Relaxed structures from a DFT study of the aqueous equilibrium [Zn(H2O)6]²⁺ + C7H5N2⁻ ⇌ [Zn(C7H6N2)(OH)(H2O)2]⁺ + 3 H2O; ligand, in any protonation state: benzimidazole

They can include metastable forms and fragments. Learned potentials proposed many of the starting structures.

A dissolved species (7 C, 13 H, 2 N, 4 O and 1 Zn atoms, charge +1, singlet), relaxed in B3LYP-D4 in a continuum of water:
27
pbc="F F F"
Zn -1.202 0.89 -1.506
C 0.377 -1.667 1.503
C 1.433 -2.067 2.327
C 2.612 -1.331 2.231
C 2.731 -0.235 1.347
C 1.676 0.16 0.528
C 0.485 -0.575 0.613
N -0.726 -0.435 -0.06
C -1.522 -1.389 0.401
N -0.911 -2.148 1.333
H 1.334 -2.913 3.009
H 3.466 -1.607 2.855
H 3.674 0.315 1.306
H 1.766 1.009 -0.151
H -2.548 -1.561 0.079
O -2.383 0.726 -3.003
O -2.712 1.838 -0.145
O 0.531 0.317 -2.796
O -0.137 2.694 -1.299
H -3.289 0.947 -2.749
H 0.239 -0.176 -3.58
H -3.052 2.69 -0.461
H 0.791 2.634 -1.577
H -1.334 -2.938 1.818
H -2.373 2.018 0.747
H -0.119 3.058 -0.398
H 1.194 -0.252 -2.372

A dissolved species (7 C, 11 H, 2 N, 3 O and 1 Zn atoms, charge +1, singlet), relaxed in B3LYP-D4 in a continuum of water:
24
pbc="F F F"
Zn 0.443 0.201 2.134
C -0.302 0.645 -1.992
C -1.006 0.269 -3.14
C -1.958 -0.737 -2.986
C -2.199 -1.344 -1.732
C -1.496 -0.965 -0.591
C -0.536 0.045 -0.736
N 0.317 0.634 0.195
C 1.026 1.542 -0.464
N 0.692 1.584 -1.768
H -0.816 0.741 -4.106
H -2.533 -1.065 -3.855
H -2.956 -2.128 -1.659
H -1.681 -1.431 0.379
H 1.788 2.184 -0.025
O 0.995 -1.814 2.104
O -0.911 0.525 3.409
O 2.248 1.103 2.657
H 1.108 2.206 -2.46
H 1.178 -2.213 2.971
H 1.767 -2.022 1.552
H -0.653 0.19 4.28
H 2.447 1.107 3.609
H 3.04 0.741 2.226

A dissolved species (7 C, 15 H, 2 N, 5 O and 1 Zn atoms, charge +1, singlet), relaxed in B3LYP-D4 in a continuum of water:
30
pbc="F F F"
Zn 0.776 -0.088 -1.343
C -1.736 1.298 1.773
C -2.283 1.144 3.059
C -1.895 0.035 3.809
C -0.976 -0.911 3.298
C -0.424 -0.773 2.025
C -0.811 0.342 1.262
N -0.455 0.761 -0.007
C -1.158 1.908 -0.192
N -1.936 2.282 0.822
H -2.993 1.875 3.455
H -2.305 -0.108 4.813
H -0.693 -1.768 3.915
H 0.286 -1.507 1.638
H -1.079 2.476 -1.121
O 1.743 1.765 -1.985
O 0.082 -2.151 -1.1
O 2.051 -1.036 -2.824
O -0.561 0.227 -3.041
O 2.447 -0.393 0.017
H 2.88 -0.557 -2.983
H -1.5 0.126 -2.815
H 2.216 -0.315 0.956
H 2.665 1.841 -1.692
H -0.287 -2.533 -1.912
H 2.882 -1.257 -0.067
H -0.408 -0.383 -3.781
H 2.319 -1.941 -2.599
H -0.615 -2.251 -0.433
H 1.769 1.892 -2.947

A dissolved species (7 C, 13 H, 2 N, 4 O and 1 Zn atoms, charge +1, singlet), relaxed in B3LYP-D4 in a continuum of water:
27
pbc="F F F"
Zn 1.491 -0.426 -0.692
C -1.476 1.78 1.257
C -2.775 1.857 1.787
C -3.593 0.732 1.681
C -3.137 -0.454 1.059
C -1.851 -0.546 0.527
C -1.023 0.582 0.636
N 0.276 0.813 0.217
C 0.533 2.096 0.593
N -0.462 2.722 1.213
H -3.131 2.772 2.266
H -4.609 0.765 2.085
H -3.809 -1.314 0.993
H -1.501 -1.461 0.042
H 1.5 2.56 0.389
O 1.374 -2.043 0.753
O 2.027 0.924 -2.303
O 3.525 -0.486 -0.329
O 0.773 -1.746 -2.117
H 0.495 -2.144 1.154
H 0.812 -2.689 -1.886
H 4.117 -0.302 -1.077
H 2.553 0.555 -3.031
H 1.607 -2.926 0.423
H 1.158 -1.67 -3.006
H 3.869 -1.29 0.095
H 1.257 1.338 -2.727

A dissolved species with 12 outer waters (7 C, 37 H, 2 N, 16 O and 1 Zn atoms, charge +1, singlet), relaxed in B3LYP-D4 in a continuum of water:
63
pbc="F F F"
Zn -0.777 -0.756 0.128
C 1.607 -3.453 2.384
C 2.75 -3.705 3.15
C 3.538 -2.603 3.476
C 3.197 -1.297 3.055
C 2.057 -1.051 2.296
C 1.258 -2.151 1.961
N 0.088 -2.23 1.211
C -0.254 -3.509 1.187
N 0.618 -4.277 1.874
H 3.009 -4.715 3.472
H 4.442 -2.751 4.072
H 3.844 -0.461 3.334
H 1.791 -0.047 1.969
H -1.125 -3.916 0.675
O -2.457 -1.104 -0.817
O -1.737 0.331 1.794
O 0.287 -1.424 -1.761
O 0.32 0.944 -0.111
H -3.206 -1.158 -0.206
H -0.249 -2.186 -2.086
H -2.218 1.076 1.345
H 1.27 0.811 -0.371
H 0.548 -5.286 1.988
H -1.034 0.782 2.298
H 0.358 1.45 0.742
H 1.193 -1.754 -1.563
O -0.003 0.74 -3.4
H 0.13 -0.08 -2.859
H -0.16 0.425 -4.304
O -5.011 2.099 -2.676
H -4.075 1.788 -2.587
H -4.979 2.829 -3.312
O -1.753 -3.171 -2.288
H -2.17 -2.431 -1.749
H -2.15 -3.105 -3.169
O 0.51 2.239 2.252
H 0.067 3.087 2.014
H 1.479 2.366 2.131
O -2.771 2.382 0.349
H -2.57 2.053 -0.561
H -3.735 2.596 0.318
O 2.925 0.696 -0.726
H 2.905 1.08 -1.637
H 3.037 -0.273 -0.835
O -5.458 2.856 -0.067
H -5.38 2.65 -1.033
H -5.708 3.792 -0.027
O 2.563 1.758 -3.223
H 1.623 1.472 -3.338
H 2.532 2.726 -3.199
O 2.867 -2.084 -1.023
H 3.471 -2.543 -1.628
H 2.931 -2.566 -0.182
O -1.124 4.292 1.412
H -0.777 4.86 0.708
H -1.737 3.66 0.957
O -2.507 1.19 -2.125
H -1.672 1.171 -2.638
H -2.551 0.289 -1.679
O 3.226 2.23 1.596
H 3.189 1.667 0.789
H 3.718 1.701 2.242

A dissolved species with 12 outer waters (7 C, 35 H, 2 N, 15 O and 1 Zn atoms, charge +1, singlet), relaxed in B3LYP-D4 in a continuum of water:
60
pbc="F F F"
Zn -0.851 0.107 0.374
C -1.107 0.796 -3.795
C -1.478 0.383 -5.079
C -2.156 -0.831 -5.174
C -2.455 -1.604 -4.028
C -2.084 -1.19 -2.751
C -1.399 0.029 -2.645
N -0.899 0.703 -1.535
C -0.341 1.817 -1.997
N -0.439 1.918 -3.335
H -1.246 0.983 -5.96
H -2.465 -1.195 -6.156
H -2.99 -2.548 -4.15
H -2.313 -1.784 -1.866
H 0.142 2.571 -1.379
O -0.76 -1.911 0.369
O -2.113 0.626 1.75
O 0.924 0.916 0.931
H -0.076 2.703 -3.907
H -0.409 -2.26 1.234
H -0.19 -2.276 -0.364
H -2.967 0.189 1.615
H 1.231 0.799 1.878
H 1.677 0.734 0.301
O 0.144 -2.592 2.783
H -0.274 -1.864 3.306
H -0.166 -3.443 3.172
O -0.653 -5.028 3.785
H -1.6 -5.199 3.662
H -0.514 -5.119 4.741
O 2.815 0.454 -0.884
H 3.007 -0.514 -0.81
H 2.383 0.564 -1.745
O 1.175 3.523 3.811
H 1.993 4.035 3.903
H 0.881 3.669 2.875
O 0.776 -2.8 -1.632
H 1.685 -2.617 -1.288
H 0.65 -2.182 -2.368
O 2.788 -2.288 2.215
H 1.84 -2.428 2.467
H 3.284 -2.971 2.691
O 3.165 -2.213 -0.448
H 3.984 -2.679 -0.677
H 3.059 -2.302 0.539
O -2.393 3.259 1.538
H -2.344 2.258 1.612
H -2.903 3.429 0.732
O 1.51 0.785 3.506
H 0.65 0.398 3.794
H 1.438 1.748 3.708
O -0.96 -0.363 3.903
H -1.529 -0.312 4.684
H -1.479 0.034 3.134
O 0.312 3.658 1.214
H -0.672 3.595 1.295
H 0.581 2.739 1.001
O 0.524 4.027 -4.945
H 1.48 4.176 -4.87
H 0.127 4.887 -4.736

A dissolved species with 12 outer waters (7 C, 39 H, 2 N, 17 O and 1 Zn atoms, charge +1, singlet), relaxed in B3LYP-D4 in a continuum of water:
66
pbc="F F F"
Zn 0.843 -0.093 -0.108
C -1.472 1.591 3.032
C -2.239 1.432 4.198
C -2.22 0.188 4.826
C -1.457 -0.884 4.308
C -0.692 -0.74 3.15
C -0.701 0.513 2.513
N -0.085 0.962 1.36
C -0.495 2.242 1.236
N -1.316 2.68 2.195
H -2.833 2.259 4.594
H -2.807 0.034 5.735
H -1.472 -1.848 4.823
H -0.123 -1.578 2.743
H -0.182 2.867 0.399
O 2.406 1.293 -0.629
O -0.726 -1.688 -0.109
O 1.685 -1.545 -1.541
O -0.257 0.97 -1.635
O 2.225 -1.137 1.26
H 2.634 -1.393 -1.803
H -1.227 0.899 -1.438
H 2.213 -0.844 2.206
H 3.278 0.961 -0.323
H -1.092 -1.765 -1.026
H 1.998 -2.093 1.239
H -0.135 0.571 -2.517
H 1.66 -2.429 -1.129
H -1.52 -1.481 0.435
H 2.48 1.344 -1.611
O -3.31 4.372 1.56
H -2.518 3.814 1.853
H -2.969 5.274 1.462
O -3.147 -1.03 1.106
H -3.857 -1.688 1.05
H -3.024 -0.86 2.054
O 2.347 -0.14 3.795
H 2.843 -0.687 4.424
H 1.433 -0.149 4.128
O 2.619 1.126 -3.385
H 2.727 1.858 -4.011
H 1.836 0.614 -3.691
O 1.168 -3.552 0.459
H 0.298 -3.1 0.359
H 0.982 -4.457 0.747
O 4.586 -0.19 0.254
H 5.274 -0.002 0.908
H 3.864 -0.668 0.729
O -4.034 3.18 -0.791
H -3.739 3.754 -1.514
H -3.761 3.653 0.039
O -1.958 -1.625 -2.583
H -2.441 -0.822 -2.306
H -1.227 -1.29 -3.143
O 0.453 -0.644 -3.81
H 0.91 -1.204 -3.142
H 0.556 -1.083 -4.689
O 0.691 -1.773 -6.296
H 1.58 -2.118 -6.478
H 0.105 -2.537 -6.421
O -2.892 0.701 -1.099
H -3.318 1.584 -0.971
H -3.031 0.206 -0.265
O 4.191 -0.973 -2.38
H 4.533 -0.665 -1.513
H 3.857 -0.165 -2.824

A dissolved species with 12 outer waters (7 C, 39 H, 2 N, 17 O and 1 Zn atoms, charge +1, singlet), relaxed in B3LYP-D4 in a continuum of water:
66
pbc="F F F"
Zn 0.628 0.033 -0.684
C -1.642 2.019 2.409
C -2.696 2.843 2.819
C -3.444 3.451 1.813
C -3.149 3.244 0.446
C -2.097 2.424 0.043
C -1.336 1.805 1.044
N -0.26 0.927 0.965
C 0.063 0.638 2.216
N -0.725 1.263 3.114
H -2.92 2.996 3.876
H -4.278 4.103 2.085
H -3.761 3.738 -0.312
H -1.876 2.261 -1.01
H 0.866 -0.03 2.513
O 1.462 -0.884 -2.292
O 2.625 0.287 0.268
O -1.386 -0.385 -1.553
O 0.951 2.002 -1.631
O 0.607 -1.924 0.394
H -0.661 1.111 4.135
H 2.192 -1.431 -1.961
H 3.259 -0.352 -0.15
H 2.991 1.167 0.095
H -1.28 -1.216 -2.072
H -2.079 -0.551 -0.871
H 0.229 2.5 -2.087
H 1.623 1.853 -2.332
H 0.702 -2.718 -0.187
H -0.24 -2.076 0.894
O 2.099 -2.271 2.681
H 2.72 -1.533 2.777
H 1.664 -2.127 1.804
O -0.41 0.248 5.736
H 0.415 0.463 6.195
H -0.246 -0.624 5.3
O 5.23 0.024 -2.972
H 4.364 0.409 -3.265
H 5.566 -0.462 -3.739
O 0.752 -4.142 -1.235
H 0.259 -3.718 -1.979
H 0.165 -4.837 -0.902
O -0.409 -2.467 -3.039
H -0.501 -2.546 -3.999
H 0.391 -1.85 -2.863
O 2.739 0.98 -3.51
H 2.218 0.188 -3.117
H 2.467 1.052 -4.437
O -3.306 -0.661 0.44
H -4.146 -1.093 0.221
H -3.544 0.249 0.681
O -1.605 -2.358 1.861
H -2.239 -1.664 1.586
H -1.273 -2.13 2.755
O -0.139 -2.063 4.27
H 0.712 -2.137 3.766
H -0.204 -2.884 4.781
O -0.881 3.399 -3.134
H -1.355 4.069 -2.62
H -1.544 2.681 -3.296
O 4.185 -1.533 -0.987
H 4.659 -1.037 -1.702
H 4.876 -1.973 -0.469
O -2.488 1.23 -3.506
H -2.136 0.658 -2.781
H -3.423 1.364 -3.29
